Relaxed structures: P63/mmc Os(0001) on Fm-3m HfN(100)

5 cells of Os(0001) on 3 of HfN(100), with [1-100] along [001]; the film is strained by −0.7% and −4.5% in the plane and +1.3% along its normal. The learned potential PET-MAD placed the film on the substrate, for up to three pairs of terminations. DFT then relaxed up to 6 Å on each side of the interface, with the rest of the substrate held and the rest of the film rigid, and the same atoms of each slab alone.

The interface (Hf18N18Os30), relaxed in r2SCAN+rVV10:
66
Lattice="3.192 3.192 0 -6.3839 3.192 0 0 0 38.4" pbc="T T F"
N -6.377 3.192 6.635
N -3.185 3.192 6.635
N 0.007 3.192 6.635
Hf -1.591 1.596 6.836
Hf -4.783 4.788 6.836
Hf -1.591 4.788 6.836
N -1.592 1.595 8.974
Hf -6.382 3.191 8.996
Hf -3.19 3.191 8.996
Hf 0.002 3.191 8.996
N -4.784 4.787 8.974
N -1.592 4.787 8.974
N 0 0 11.247
Hf -1.596 1.596 11.247
Hf 1.596 1.596 11.247
N -3.192 3.192 11.247
N 0 3.192 11.247
Hf -1.596 4.788 11.247
Hf 0.002 0.004 13.501
N -1.594 1.599 13.514
N 1.598 1.599 13.511
Hf -3.191 3.195 13.502
Hf 0.002 3.195 13.502
N -1.594 4.792 13.515
N 0.006 0.008 15.816
N -3.188 3.197 15.82
N 0.003 3.198 15.819
Hf -1.594 1.6 15.854
Hf 1.604 1.607 15.85
Hf -1.595 4.79 15.854
N -1.59 1.603 17.927
N 1.614 1.62 17.922
N -1.597 4.789 17.932
Hf 0.052 0.055 18.458
Hf -3.216 3.171 18.456
Hf -0.003 3.191 18.453
Os -0.185 1.863 20.974
Os 2.344 2.522 20.975
Os -4.682 3.168 20.977
Os -2.118 3.783 20.956
Os 0.425 4.435 20.967
Os -1.278 0.805 23.142
Os -3.187 2.731 23.114
Os -0.633 3.364 23.122
Os -2.555 5.277 23.139
Os 1.272 1.442 23.15
Os -0.208 1.888 25.287
Os 2.352 2.521 25.285
Os -4.667 3.155 25.291
Os -2.118 3.796 25.286
Os 0.432 4.438 25.288
Os -1.266 0.816 27.517
Os 1.287 1.454 27.517
Os -3.181 2.731 27.517
Os -0.628 3.37 27.517
Os -2.543 5.285 27.517
Os -0.195 1.884 29.723
Os 2.359 2.523 29.723
Os -4.663 3.161 29.723
Os -2.11 3.799 29.723
Os 0.444 4.438 29.723
Os -1.273 0.807 31.84
Os 1.28 1.445 31.84
Os -3.188 2.722 31.84
Os -0.635 3.36 31.84
Os -2.55 5.276 31.84

The strained slab of P63/mmc Os(0001) alone (Os30), relaxed in r2SCAN+rVV10:
30
Lattice="3.192 3.192 0 -6.3839 3.192 0 0 0 24" pbc="T T F"
Os -0.208 1.894 6.577
Os 2.346 2.533 6.577
Os -4.677 3.171 6.577
Os -2.123 3.809 6.577
Os 0.43 4.448 6.577
Os -1.281 0.816 8.687
Os 1.273 1.454 8.687
Os -3.196 2.731 8.687
Os -0.643 3.37 8.687
Os -2.558 5.285 8.687
Os -0.206 1.892 10.865
Os 2.348 2.531 10.865
Os -4.674 3.169 10.865
Os -2.121 3.807 10.866
Os 0.433 4.446 10.865
Os -1.266 0.827 13.089
Os 1.287 1.465 13.089
Os -3.182 2.742 13.089
Os -0.628 3.381 13.089
Os -2.543 5.296 13.089
Os -0.195 1.895 15.295
Os 2.359 2.534 15.295
Os -4.664 3.172 15.295
Os -2.11 3.81 15.295
Os 0.444 4.449 15.295
Os -1.274 0.818 17.411
Os 1.28 1.456 17.411
Os -3.189 2.733 17.411
Os -0.635 3.371 17.411
Os -2.55 5.287 17.411
